Relaxed structures: amorphous SiO2/HfO2 with an oxide layer of 75% Ti and 25% B

Each slab has the added oxide between SiO2 below and HfO2 above. Learned potentials melted, quenched and relaxed it. DFT then relaxed only its middle, for up to 12 steps.

A slab (B2Hf24O111Si24Ti6), relaxed in r2SCAN:
167
Lattice="10.5 0 0 0 10.5 0 0 0 29" pbc="T T F"
O 2.17 0.05 5.331
O 9.89 1.242 5.29
O 4.675 0.869 5.356
O 7.197 1.579 5.533
O 4.207 8.718 5.693
O 5.341 3.475 5.811
Si 0.76 0.581 5.984
Si 3.661 10.243 5.961
Si 5.706 1.906 6.076
O 4.379 6.017 6.07
O 2.787 3.875 6.173
Si 8.631 1.666 6.284
Si 4.265 4.461 6.525
Si 4.683 7.5 6.683
O 0.191 9.733 6.69
O 0.354 4.46 6.841
O 1.183 1.843 6.909
O 8.65 3.185 6.873
O 6.298 7.531 6.945
Si 1.56 3.396 7.12
O 8.454 5.859 7.248
O 8.646 0.603 7.526
Si 9.352 4.511 7.476
O 3.704 10.429 7.586
O 5.608 1.663 7.693
Si 7.62 7.162 7.832
O 8.622 8.437 7.829
Si 9.533 9.768 7.833
O 3.813 7.754 8.039
O 4.452 4.374 8.15
Si 4.726 0.668 8.616
O 2.054 3.38 8.665
O 9.582 4.357 9.073
O 7.631 6.828 9.329
O 9.943 9.935 9.357
O 5.692 10.006 9.415
Si 3.26 7.454 9.51
O 1.788 8.093 9.585
Si 4.526 4.9 9.68
O 3.217 5.855 9.82
O 3.936 1.281 9.875
O 0.487 1.576 10.244
Si 1.253 3.031 10.193
O 5.703 5.771 10.341
Si 9.743 5.236 10.473
O 4.767 3.611 10.581
O 10.312 6.772 10.556
O 4.219 8.182 10.565
Si 10.259 0.188 10.733
Si 7.082 6.462 10.752
Si 5.563 9.036 10.763
Si 0.922 7.911 10.942
O 0.389 4.197 11.003
Si 3.927 2.37 11.08
O 8.286 5.438 11.245
O 2.418 2.832 11.285
O 6.724 7.97 11.293
O 0.493 9.402 11.482
O 8.992 0.593 11.699
O 1.962 7.248 12.008
O 5.333 9.916 12.093
O 4.511 1.957 12.527
Si 8.885 1.174 13.224
Ti 4.391 0.331 13.284
O 7.873 2.495 13.274
O 2.577 0.073 13.407
Si 2.022 6.696 13.513
O 10.418 1.523 13.632
O 2 5.072 13.566
O 7.159 5.124 13.635
O 0.695 7.357 14.184
Si 7.807 3.751 14.275
O 8.288 0.238 14.401
O 3.318 7.13 14.407
Ti 1.369 0.755 14.565
O 1.804 2.727 14.813
B 6.47 5.279 14.832
Si 2.318 4.261 14.932
O 0.296 9.577 14.908
O 5.029 0.118 14.964
O 9.248 3.882 14.966
B 0.873 8.32 15.132
O 5.835 6.369 15.242
O 6.72 4.084 15.574
O 3.732 4.691 15.56
Ti 0.058 3.119 15.908
Ti 4.113 6.497 15.959
O 2.539 0.556 16.065
O 1.21 4.682 16.083
Hf 9.045 9.98 16.05
O 1.582 8.104 16.231
O 7.968 8.386 16.222
O 0.073 1.308 16.317
Ti 4.148 9.993 16.41
O 4.73 8.249 16.621
Hf 6.73 7.749 17.62
O 7.976 0.046 17.713
O 10.255 3.455 17.702
O 5.326 6.044 17.738
O 2.786 6.341 17.723
O 7.839 6.094 17.781
O 0.028 9.677 17.807
O 5.265 10.464 17.782
Hf 1.541 0.881 17.976
O 7.787 2.721 17.957
O 2.311 2.789 17.967
O 2.749 9.68 17.967
O 5.339 2.752 18.063
O 0.172 6.376 18.079
Hf 6.645 4.438 18.218
Hf 1.431 4.693 18.219
Hf 1.427 8.014 18.235
Ti 6.711 1.267 18.502
O 8.107 8.187 19.161
Hf 3.885 2.784 19.429
Hf 9.26 2.883 19.433
Hf 4.095 6.338 19.395
Hf 9.19 6.376 19.39
Hf 9.219 9.912 19.402
Hf 4.123 9.771 19.483
O 2.901 0.992 19.604
O 0.129 1.15 19.597
O 2.927 4.625 19.631
O 5.459 8.097 19.613
O 8.117 4.573 19.688
O 2.887 7.998 19.731
O 8.039 1.14 19.89
O 0.185 4.539 19.904
O 5.459 4.639 19.884
O 0.08 8.181 19.901
O 5.437 1.044 19.953
O 4.288 2.848 21.533
O 9.539 2.841 21.529
O 4.281 6.357 21.537
O 9.533 6.351 21.53
O 4.279 9.855 21.534
O 9.529 9.852 21.527
O 1.566 2.849 21.721
O 6.816 2.85 21.721
O 1.559 6.351 21.728
O 6.808 6.352 21.731
O 1.557 9.852 21.728
O 6.807 9.85 21.73
Hf 0.445 1.101 22.013
Hf 5.695 1.101 22.016
Hf 0.45 4.597 22.012
Hf 5.699 4.599 22.018
Hf 0.444 8.102 22.014
Hf 5.692 8.103 22.022
Hf 3.032 2.849 23.116
Hf 8.283 2.846 23.112
Hf 8.283 6.349 23.115
Hf 3.03 6.351 23.119
Hf 8.28 9.85 23.114
Hf 3.028 9.852 23.118
O 1.88 1.105 23.543
O 4.323 1.102 23.491
O 7.133 1.103 23.542
O 9.573 1.096 23.487
O 1.886 4.599 23.541
O 4.327 4.6 23.486
O 7.138 4.597 23.542
O 9.578 4.596 23.48
O 1.881 8.102 23.541
O 4.321 8.107 23.494
O 7.133 8.1 23.544
O 9.573 8.101 23.485

A slab (B2Hf24O111Si24Ti6), relaxed in r2SCAN:
167
Lattice="10.5 0 0 0 10.5 0 0 0 29" pbc="T T F"
O 2.688 8.373 5.297
O 5.634 8.903 5.337
O 8.114 7.74 5.394
O 8.917 5.226 5.629
O 0.233 7.231 5.618
O 9.83 2.774 5.841
O 7.098 3.295 6.045
O 2.514 5.866 5.967
Si 4.132 8.754 5.999
O 1.936 1.716 6.117
Si 9.237 6.753 6.057
Si 1.753 7.309 6.144
Si 7.04 8.724 6.141
O 4.581 2.198 6.307
Si 8.638 3.799 6.342
O 4.945 4.82 6.287
O 7.721 10.191 6.36
O 3.812 10.216 6.607
O 10.269 0.332 6.713
Si 0.407 1.832 6.669
Si 5.612 3.394 6.711
Si 3.354 1.25 6.818
Si 3.883 5.871 6.862
O 4.424 7.41 6.887
Si 8.854 0.055 7.473
O 9.16 6.843 7.68
O 6.888 8.104 7.662
O 1.863 7.658 7.764
O 8.757 3.938 7.969
O 0.353 2.418 8.207
O 8.46 1.379 8.323
O 5.71 3.415 8.315
O 3.043 1.366 8.387
O 3.432 5.638 8.417
Si 8.254 7.881 8.534
O 9.001 9.326 8.517
Si 9.342 2.672 8.8
Si 2.546 6.866 9.042
O 3.711 7.762 9.811
Si 3.366 1.78 9.872
Si 5.569 3.674 9.882
O 7.867 7.207 9.959
O 6.028 5.198 10.129
O 4.03 3.244 10.19
O 1.408 6.791 10.226
O 4.429 0.625 10.288
O 9.405 2.8 10.394
O 2.019 1.66 10.713
O 6.519 2.72 10.786
Si 6.87 6.334 10.917
Si 4.216 7.756 11.357
O 5.747 7.306 11.539
Si 4.498 0.211 11.836
O 1.504 3.81 11.756
Si 1.548 7.077 11.856
Si 9.539 2.467 11.97
O 7.713 5.623 12.099
O 4.1 9.198 12.052
O 3.132 6.861 12.187
O 6.02 0.502 12.299
Si 6.599 2.021 12.25
Si 1.848 2.205 12.262
B 0.576 4.607 12.254
O 0.297 1.635 12.481
O 0.676 5.904 12.524
O 3.457 1.232 12.623
O 8.179 1.899 12.573
O 9.762 4.08 12.571
O 0.996 8.432 12.569
O 5.648 2.831 13.285
Si 8.521 5.094 13.393
O 2.26 2.767 13.808
Si 0.98 9.014 14.14
Ti 4.197 2.23 14.215
O 9.209 6.227 14.236
O 7.804 3.969 14.277
O 2.338 9.841 14.396
O 10.295 10.04 14.56
O 4.621 0.81 15.206
O 10.174 3.035 15.168
O 1.021 7.688 15.161
O 4.377 5.815 15.359
O 3.915 3.525 15.508
Hf 1.593 3.234 15.711
Ti 8.56 3.255 15.839
B 4.792 4.6 15.815
Ti 3.252 10.287 15.941
Hf 2.843 6.837 16.014
O 8.87 8.53 16.005
O 8.12 1.3 16.141
O 1.582 5.158 16.145
Hf 9.69 6.762 16.144
O 2.03 1.378 16.209
O 3.723 8.576 16.223
Ti 9.354 10.257 16.165
O 5.896 4.353 16.547
O 8.674 4.997 16.559
O 0.1 0.085 17.513
O 0.407 3.249 17.778
O 0.386 6.484 17.807
O 7.989 3.113 17.912
O 3.027 6.341 17.908
O 3.003 10.414 17.891
O 2.787 3.316 17.98
Hf 7.072 5.225 18.013
O 5.848 6.935 17.978
O 8.31 6.978 17.965
O 5.801 9.991 18.015
O 8.222 9.963 17.996
Hf 7.099 1.199 18.071
Hf 1.665 1.447 18.268
Ti 1.572 4.975 18.343
Ti 6.858 8.46 18.544
O 5.408 1.801 18.966
O 5.449 4.837 19.331
Hf 9.52 3.217 19.392
Hf 4.317 6.746 19.44
Hf 4.253 10.085 19.428
Hf 4.189 3.283 19.465
Hf 9.708 6.816 19.484
Hf 9.666 10.127 19.461
O 0.213 8.507 19.619
O 0.194 1.461 19.692
O 0.277 4.907 19.699
O 8.142 1.4 19.823
O 8.222 4.963 19.793
O 2.981 1.436 19.922
O 2.887 5.006 19.922
O 3.122 8.438 19.878
O 5.588 8.435 19.892
O 8.18 8.453 19.966
O 4.099 3.209 21.557
O 9.35 3.201 21.56
O 4.105 6.701 21.557
O 9.354 6.704 21.557
O 4.104 10.199 21.56
O 9.353 10.201 21.559
O 1.58 6.704 21.749
O 1.574 3.202 21.755
O 6.824 3.203 21.754
O 6.829 6.704 21.756
O 1.577 10.203 21.755
O 6.828 10.201 21.751
Hf 2.69 1.453 22.044
Hf 7.942 1.453 22.043
Hf 2.693 4.953 22.041
Hf 7.941 4.953 22.043
Hf 2.697 8.454 22.043
Hf 7.946 8.453 22.044
Hf 0.104 3.201 23.143
Hf 5.354 3.203 23.141
Hf 0.111 6.702 23.139
Hf 5.358 6.702 23.143
Hf 0.108 10.2 23.143
Hf 5.361 10.201 23.141
O 4.064 1.458 23.512
O 9.313 1.453 23.516
O 4.061 4.956 23.518
O 9.314 4.955 23.514
O 4.069 8.452 23.517
O 9.32 8.454 23.517
O 1.254 1.451 23.57
O 6.504 1.451 23.566
O 1.255 4.953 23.564
O 6.503 4.951 23.567
O 1.261 8.451 23.566
O 6.511 8.454 23.569

A slab (B2Hf24O111Si24Ti6), relaxed in r2SCAN:
167
Lattice="10.5 0 0 0 10.5 0 0 0 29" pbc="T T F"
O 8.064 9.692 5.202
O 6.904 7.275 5.443
O 8.141 2.042 5.643
O 1.685 6.778 5.713
O 9.667 7.594 5.717
O 1.143 9.414 5.707
O 4.306 6.373 5.839
Si 8.178 8.204 5.907
O 1.596 1.596 6.021
O 2.412 4.269 6.081
Si 8.206 0.493 6.197
Si 0.683 7.931 6.241
O 10.346 3.455 6.395
Si 2.838 5.842 6.367
Si 5.647 7.048 6.495
Si 0.858 0.258 6.589
O 9.749 0.4 6.711
Si 1.409 3.101 6.654
Si 8.802 3.103 6.72
O 8.108 4.556 6.895
O 5.395 8.51 7.225
O 6.993 0.261 7.291
O 7.948 8.412 7.528
O 6.148 6.028 7.643
O 0.767 7.976 7.871
O 2.857 6.079 7.96
Si 6.639 9.309 7.96
O 8.52 2.298 8.116
O 1.36 10.481 8.111
O 1.627 2.932 8.241
Si 7.375 5.182 8.212
O 8.299 6.365 8.964
Si 0.899 9.18 8.962
O 6.852 3.969 9.146
Si 7.493 2.487 9.401
O 3.726 1.781 9.521
Si 2.622 2.955 9.536
Si 8.443 7.975 9.53
O 7 8.948 9.506
O 9.802 8.977 9.467
O 6.297 1.38 9.569
Si 2.98 5.923 9.558
O 3.45 4.362 9.728
O 3.855 7.217 10.1
O 1.925 8.998 10.163
O 4.422 9.871 10.238
Si 4.881 0.972 10.326
O 1.601 5.969 10.437
O 8.398 2.539 10.733
O 1.576 2.686 10.725
Si 3.416 8.681 10.726
O 8.394 7.667 11.14
O 5.061 1.321 11.872
Si 1.625 5.779 12.062
Si 1.129 2.872 12.248
O 6.056 6.205 12.237
Si 8.655 2.252 12.302
Ti 7.12 7.714 12.372
O 3.197 8.566 12.366
O 10.265 2.053 12.541
O 0.835 4.449 12.519
O 3.167 5.716 12.575
O 6.074 9.166 12.608
O 7.836 0.964 12.795
O 0.991 7.1 12.75
O 2.378 2.366 13.145
O 8.169 3.53 13.211
Hf 6.01 0.461 13.397
Ti 4.796 5.848 13.426
Si 2.002 8.163 13.438
O 1.151 9.488 13.839
O 8.088 7.677 13.917
O 4.874 4.181 14.184
O 4.272 0.943 14.53
Si 2.974 1.876 14.56
Si 8.061 3.492 14.831
O 2.56 7.438 14.834
O 5.45 6.784 14.894
O 7.093 2.246 15.237
O 6.838 10.093 15.213
O 1.593 1.327 15.309
O 9.598 3.405 15.403
B 4.303 4.012 15.413
Ti 7.978 8.657 15.369
O 7.45 4.86 15.463
Ti 0.665 10.063 15.489
O 3.25 3.153 15.575
O 9.756 8.8 15.86
O 9.854 0.855 16.307
Ti 0.266 2.381 16.3
Ti 6.387 6.024 16.276
Si 2.428 7.777 16.45
O 1.958 9.343 16.418
O 4.737 4.738 16.491
O 7.674 7.431 16.708
Hf 6.785 1.02 16.807
O 3.976 7.886 17.044
O 1.312 7.024 17.367
O 5.263 9.858 17.822
O 7.91 10.019 17.785
O 8.044 2.167 17.864
Hf 9.487 7.947 17.918
B 4.247 8.895 17.946
O 5.558 2.15 17.959
O 0.198 2.606 18.076
O 2.079 0.818 18.201
O 6.296 5.758 18.176
O 0.025 9.593 18.367
Hf 9.453 0.825 18.553
Hf 4.462 4.625 18.581
O 9.603 6.134 18.69
Hf 4.007 0.983 18.807
O 3.302 3.013 18.837
O 3.408 9.146 18.983
O 3.061 5.802 19.07
Hf 1.14 6.078 19.457
O 8.291 8.07 19.541
Hf 1.586 2.459 19.716
Hf 7.025 2.584 19.7
Hf 6.808 9.513 19.706
Hf 1.632 9.783 19.704
Hf 7.549 6.065 19.776
O 8.128 4.201 19.911
O 8.124 0.816 20.043
O 0.711 7.892 20.139
O 5.59 0.761 20.167
O 0.28 0.884 20.173
O 5.548 4.145 20.158
O 0.697 4.269 20.157
O 5.837 7.848 20.154
O 2.883 0.885 20.459
O 1.586 2.574 21.812
O 6.842 2.571 21.821
O 1.591 6.07 21.812
O 6.841 6.064 21.817
O 1.586 9.568 21.812
O 6.836 9.574 21.819
O 4.312 2.57 22.006
O 9.562 2.575 22.017
O 4.314 6.07 22.014
O 9.563 6.074 22.009
O 4.31 9.573 22.014
O 9.556 9.571 22.004
Hf 0.172 0.821 22.292
Hf 5.427 0.823 22.304
Hf 0.177 4.325 22.298
Hf 5.428 4.32 22.3
Hf 0.176 7.824 22.294
Hf 5.424 7.822 22.3
Hf 2.838 2.57 23.396
Hf 8.09 2.571 23.407
Hf 2.838 6.069 23.4
Hf 8.092 6.071 23.402
Hf 2.835 9.57 23.399
Hf 8.09 9.57 23.401
O 1.539 0.821 23.765
O 3.981 0.825 23.825
O 6.792 0.825 23.78
O 9.234 0.816 23.82
O 1.541 4.326 23.775
O 3.983 4.316 23.82
O 6.793 4.32 23.779
O 9.236 4.326 23.825
O 1.543 7.822 23.769
O 3.984 7.82 23.825
O 6.795 7.82 23.771
O 9.237 7.823 23.822

A slab (B2Hf24O111Si24Ti6), relaxed in r2SCAN:
167
Lattice="10.5 0 0 0 10.5 0 0 0 29" pbc="T T F"
O 3.106 8.949 5.241
O 0.48 10.253 5.27
O 5.95 8.423 5.392
O 4.925 0.256 5.722
O 8.492 9.428 5.829
Si 4.584 9.181 5.919
O 8.967 1.576 5.971
Si 1.683 9.349 5.964
Si 9.61 0.079 6.149
O 7.892 6.78 6.067
Si 7.364 8.308 6.237
O 0.907 7.991 6.358
O 6.48 2.259 6.485
O 8.209 4.13 6.661
O 10.202 5.732 6.78
Si 5.309 1.259 6.926
Si 8.014 2.541 6.893
Si 8.597 5.654 7.011
O 3.987 2.076 7.294
O 2.145 10.183 7.276
Si 0.682 6.831 7.436
O 4.511 8.769 7.513
O 10.131 0.107 7.706
O 2.105 6.207 7.808
O 7.072 8.589 7.82
O 5.833 0.377 8.189
Si 1.116 0.447 8.269
O 1.533 2.036 8.254
O 8.243 2.182 8.464
Si 3.064 2.583 8.492
Si 5.747 9.278 8.459
O 3.358 4.165 8.56
O 8.265 6.064 8.561
O 0.012 7.313 8.841
Si 2.675 5.5 9.127
Si 9.255 6.661 9.681
O 1.071 10.404 9.73
O 3.543 2.089 9.987
Si 8.89 2.267 9.977
O 10.319 3.038 10.006
O 3.626 6.484 9.973
O 1.543 4.977 10.129
O 5.496 9.198 10.06
O 8.389 7.731 10.52
O 9.678 5.506 10.722
O 9.06 0.858 10.784
O 1.715 8.082 10.849
O 8.025 3.207 10.947
Si 0.279 4.333 10.883
Si 1.607 9.679 11.021
O 3.146 10.175 11.144
Si 2.99 7.216 11.276
Si 4.085 2.611 11.411
Si 4.603 9.482 11.393
O 5.688 2.544 11.501
O 3.711 4.155 11.693
O 4.203 8.028 11.943
Si 6.923 3.419 12.07
O 6.686 5.02 12.081
Si 8.133 7.896 12.108
O 0.451 9.949 12.104
Si 9.435 0.07 12.162
O 0.635 3.914 12.415
O 8.248 9.477 12.384
O 2.482 6.25 12.45
O 5.256 10.364 12.578
O 3.506 1.841 12.705
B 6.119 6.058 12.742
O 6.727 7.287 12.695
O 9.358 7.157 12.83
Si 3.518 5.121 12.945
O 4.92 5.815 13.421
Si 4.298 0.738 13.6
O 9.514 0.873 13.554
O 7.321 2.947 13.578
B 9.714 6.735 14.054
O 3.125 10.336 14.24
Ti 0.702 4.21 14.274
O 2.722 4.568 14.256
O 9.876 5.394 14.253
O 5.213 1.467 14.725
O 9.889 7.638 15.068
Ti 6.81 2.211 15.172
O 0.236 2.735 15.163
O 2.736 7.758 15.297
Hf 9.984 0.994 15.429
Ti 2.713 9.467 15.779
O 7.997 0.984 15.91
Hf 2.846 5.903 15.903
O 0.949 10.278 16.13
O 1.099 5.071 16.175
O 7.766 6.119 16.179
O 6.87 3.418 16.498
Ti 8.772 7.538 16.496
O 7.543 8.872 16.473
O 4.338 9.88 16.543
O 4.401 4.955 16.611
Hf 7.781 4.756 17.66
O 9.663 0.981 17.84
O 9.592 3.745 17.867
O 2.632 6.299 17.949
O 9.667 8.914 17.915
O 2.461 8.975 17.93
Hf 7.878 10.211 17.858
O 9.547 6.335 17.959
O 5.999 0.546 18.138
O 2.607 0.931 18.1
O 2.538 3.845 18.213
Hf 0.744 4.867 18.255
Hf 0.819 10.152 18.339
Ti 4.143 10.199 18.286
Ti 4.189 4.919 18.386
O 6.053 5.677 18.373
O 7.572 8.614 19.23
O 4.599 3.331 19.344
O 7.593 3.315 19.297
O 4.515 8.615 19.305
Hf 9.492 2.334 19.432
Hf 2.568 2.321 19.53
Hf 2.567 7.591 19.503
Hf 6.108 1.987 19.576
Hf 6.126 7.25 19.597
Hf 9.52 7.574 19.558
O 0.717 3.397 19.748
O 0.816 8.695 19.816
O 7.924 0.85 19.944
O 0.821 6.173 19.913
O 0.783 0.918 19.963
O 4.266 0.877 20.025
O 4.19 6.155 20.007
O 7.915 6.226 20.07
O 2.565 2.058 21.644
O 6.066 2.058 21.647
O 9.566 2.059 21.647
O 6.066 7.306 21.65
O 9.57 7.31 21.65
O 2.567 7.31 21.653
O 2.57 4.783 21.842
O 6.068 4.779 21.844
O 9.569 4.783 21.847
O 2.569 10.031 21.845
O 6.069 10.029 21.841
O 9.568 10.031 21.844
Hf 0.817 0.646 22.128
Hf 4.32 0.644 22.127
Hf 7.82 0.646 22.13
Hf 0.819 5.898 22.134
Hf 4.319 5.896 22.132
Hf 7.819 5.895 22.132
Hf 2.569 3.308 23.23
Hf 6.068 3.307 23.233
Hf 9.569 3.308 23.233
Hf 2.567 8.56 23.237
Hf 6.068 8.559 23.234
Hf 9.568 8.559 23.234
O 0.818 2.013 23.6
O 4.318 2.012 23.598
O 7.819 2.012 23.604
O 0.817 7.264 23.608
O 4.32 7.263 23.606
O 7.819 7.263 23.603
O 0.821 4.453 23.657
O 4.318 4.454 23.657
O 7.817 4.453 23.659
O 0.818 9.707 23.657
O 4.319 9.705 23.658
O 7.817 9.704 23.658

A slab (B2Hf24O111Si24Ti6), relaxed in r2SCAN:
167
Lattice="10.5 0 0 0 10.5 0 0 0 29" pbc="T T F"
O 5.563 3.87 5.262
O 8.309 4.967 5.276
O 2.836 3.386 5.496
O 0.028 6.51 5.536
O 0.514 9.245 5.652
O 0.252 3.848 5.76
O 1.137 1.319 5.954
Si 7.028 4.199 5.964
Si 9.777 5.136 5.998
Si 4.324 3.213 6.138
O 6.629 0.207 6.156
O 9.182 0.542 6.175
O 7.637 2.713 6.172
Si 1.472 2.885 6.233
O 4.456 1.588 6.267
O 4.326 9.26 6.315
Si 0.607 7.782 6.366
Si 0.201 0.11 6.487
Si 5.103 0.162 6.708
Si 7.81 1.194 6.672
O 2.194 7.564 6.684
O 6.644 5.121 7.259
Si 3.623 8.075 7.255
O 4.559 6.758 7.468
O 4.365 4.037 7.561
O 9.522 5.233 7.585
O 10.154 7.907 7.689
O 1.792 2.909 7.824
Si 5.218 5.362 8.027
O 0.399 10.289 8.108
O 5.194 0.178 8.316
O 7.838 1.337 8.274
O 3.38 8.829 8.68
Si 10.381 8.952 8.921
Si 9.276 4.956 9.135
O 10.259 2.044 9.218
Si 1.005 3.084 9.257
Si 8.653 2.116 9.423
O 8.279 3.697 9.399
Si 4.275 9.96 9.439
O 0.295 4.526 9.623
O 5.127 5.433 9.633
O 8.954 8.903 9.699
O 8.498 6.222 9.766
O 3.25 0.535 10.047
O 1.025 8.547 9.988
O 2.042 2.774 10.459
Si 8.595 7.59 10.625
O 5.218 9.441 10.644
O 8.297 1.475 10.854
Si 3.128 1.751 11.073
Si 4.752 5.58 11.201
O 4.567 2.442 11.363
O 7.255 7.948 11.421
O 9.879 7.298 11.557
Si 0.664 8.285 11.552
O 3.277 5.127 11.748
O 4.827 7.104 11.68
Si 5.75 8.418 11.776
O 5.817 4.664 12.008
O 0.279 9.681 12.241
O 1.877 7.56 12.344
Si 8.305 1.873 12.413
O 2.634 1.131 12.495
Si 5.47 3.171 12.504
O 9.442 3.008 12.709
O 6.852 2.427 12.791
O 0.573 5.103 12.996
Ti 2.184 5.923 12.995
O 8.575 0.585 13.332
O 5.606 8.988 13.286
Si 10.497 3.752 13.668
Ti 9.798 9.842 13.795
Si 1.952 1.397 13.906
O 1.304 2.85 13.944
O 4.671 3.182 13.924
O 9.098 8.208 13.867
O 0.954 0.255 14.45
O 2.634 6.111 14.798
O 5.882 0.727 15.107
O 9.872 4.072 15.138
Ti 5.527 9.439 15.079
O 3.005 1.229 15.167
Ti 4.707 2.035 15.333
B 9.466 5.314 15.563
O 8.182 5.726 15.572
Hf 8.645 7.72 15.739
O 1.359 8.503 15.747
O 9.399 9.733 15.761
O 10.421 6.289 15.903
O 6.886 8.654 16.009
O 3.978 9.283 15.992
Ti 1.95 10.16 16.143
Ti 1.762 6.763 16.248
O 4.86 2.82 16.903
B 9.713 10.445 16.873
O 0.435 0.486 17.042
O 2.648 7.556 17.712
O 1.964 5.212 17.769
O 8.818 7.832 17.769
O 8.755 0.032 17.861
O 2.618 10.452 17.856
O 2.04 2.69 18.044
O 9.168 2.708 18.048
O 5.666 4.925 18.133
O 9.204 5.184 18.135
O 5.64 7.769 18.067
O 5.64 10.352 18.074
Hf 3.734 3.856 18.269
Hf 4.014 8.993 18.324
Hf 7.517 4.031 18.359
Hf 7.271 9.023 18.373
Hf 0.349 3.815 18.452
O 7.116 2.398 19.417
Hf 2.022 1.13 19.482
Hf 9.201 1.197 19.529
Hf 2.108 6.562 19.531
Hf 9.235 6.67 19.535
Hf 5.586 1.122 19.613
O 4.005 2.369 19.56
Hf 5.61 6.432 19.575
O 0.451 7.61 19.57
O 0.368 2.423 19.887
O 3.793 5.086 19.924
O 3.88 7.636 19.889
O 7.391 7.635 19.867
O 0.473 5.096 20.021
O 7.423 5.093 20.021
O 3.848 10.325 20.015
O 7.42 10.365 20.012
O 0.358 10.474 19.956
O 2.128 1.008 21.658
O 5.633 1.005 21.657
O 9.131 1.009 21.658
O 2.137 6.258 21.671
O 5.636 6.257 21.671
O 9.138 6.263 21.677
O 2.132 3.731 21.862
O 5.635 3.73 21.86
O 9.134 3.735 21.866
O 2.136 8.978 21.855
O 5.634 8.976 21.855
O 9.135 8.981 21.863
Hf 0.386 10.097 22.139
Hf 3.885 10.095 22.137
Hf 7.384 10.094 22.141
Hf 0.385 4.849 22.159
Hf 3.884 4.846 22.151
Hf 7.384 4.849 22.156
Hf 2.131 2.256 23.246
Hf 5.633 2.256 23.244
Hf 9.131 2.256 23.247
Hf 2.138 7.512 23.253
Hf 5.635 7.51 23.254
Hf 9.137 7.513 23.259
O 0.38 0.961 23.614
O 3.883 0.963 23.609
O 7.381 0.962 23.614
O 0.393 6.216 23.634
O 3.888 6.215 23.626
O 7.385 6.215 23.631
O 0.382 3.403 23.68
O 3.882 3.404 23.675
O 7.381 3.403 23.679
O 0.389 8.659 23.673
O 3.886 8.66 23.674
O 7.383 8.658 23.675
